Relaxed structures: F-43m BeTe(110) on Fm-3m NaCl(110)

1 cell of BeTe(110) on 1 of NaCl(110), with [1-10] along [1-10]; the film is strained by −1.7% and −1.7% in the plane and +1.0% along its normal. The learned potential PET-MAD placed the film on the substrate, for up to three pairs of terminations. DFT then relaxed up to 6 Å on each side of the interface, with the rest of the substrate held and the rest of the film rigid, and the same atoms of each slab alone.

The interface (10 Be, 10 Cl, 10 Na and 10 Te atoms), relaxed in r2SCAN+rVV10:
40
Lattice="3.9255 0 0 0 5.5514 0 0 0 51.2" pbc="T T F"
Cl 1.968 0 6.579
Na 1.958 2.779 6.779
Na 0.006 0.002 8.497
Cl 3.924 2.776 8.592
Cl 1.964 0 10.518
Na 1.959 2.776 10.566
Na 0 0 12.5
Cl 0 2.776 12.5
Cl 1.963 0 14.463
Na 1.963 2.776 14.463
Na 0 0 16.425
Cl 0 2.776 16.425
Cl 1.963 0 18.388
Na 1.963 2.776 18.388
Na 0.002 0 20.315
Cl 0.002 2.776 20.395
Cl 1.966 0.001 22.237
Na 1.967 2.783 22.402
Na 0.005 0.027 24.14
Cl 0.006 2.693 24.406
Be 0.007 3.529 26.394
Te 1.97 4.949 26.401
Be 1.971 0.709 28.411
Te 0.008 2.111 28.364
Be 0.008 3.489 30.383
Te 1.97 4.892 30.407
Be 1.971 0.711 32.403
Te 0.008 2.119 32.402
Be 0.008 3.487 34.42
Te 1.971 4.895 34.419
Be 1.971 0.711 36.436
Te 0.008 2.119 36.435
Be 0.008 3.487 38.452
Te 1.971 4.895 38.451
Be 1.972 0.726 40.437
Te 0.01 2.133 40.469
Te 1.973 4.899 42.442
Be 0.01 3.478 42.54
Be 1.971 1.137 43.994
Te 0.01 2.25 44.655

The strained slab of F-43m BeTe(110) alone (10 Be and 10 Te atoms), relaxed in r2SCAN+rVV10:
20
Lattice="3.9255 0 0 0 5.5514 0 0 0 32" pbc="T T F"
Te 1.975 5.027 6.772
Be 0.011 3.914 7.433
Be 1.976 0.705 8.887
Te 0.014 2.126 8.984
Be 0.012 3.504 10.989
Te 1.976 4.91 10.958
Be 1.974 0.713 12.976
Te 0.011 2.121 12.975
Be 0.011 3.488 14.993
Te 1.974 4.897 14.992
Be 1.974 0.713 17.009
Te 0.011 2.121 17.008
Be 0.011 3.488 19.026
Te 1.974 4.897 19.025
Be 1.975 0.728 21.01
Te 0.013 2.134 21.043
Te 1.976 4.901 23.015
Be 0.013 3.479 23.113
Be 1.974 1.138 24.567
Te 0.013 2.251 25.228
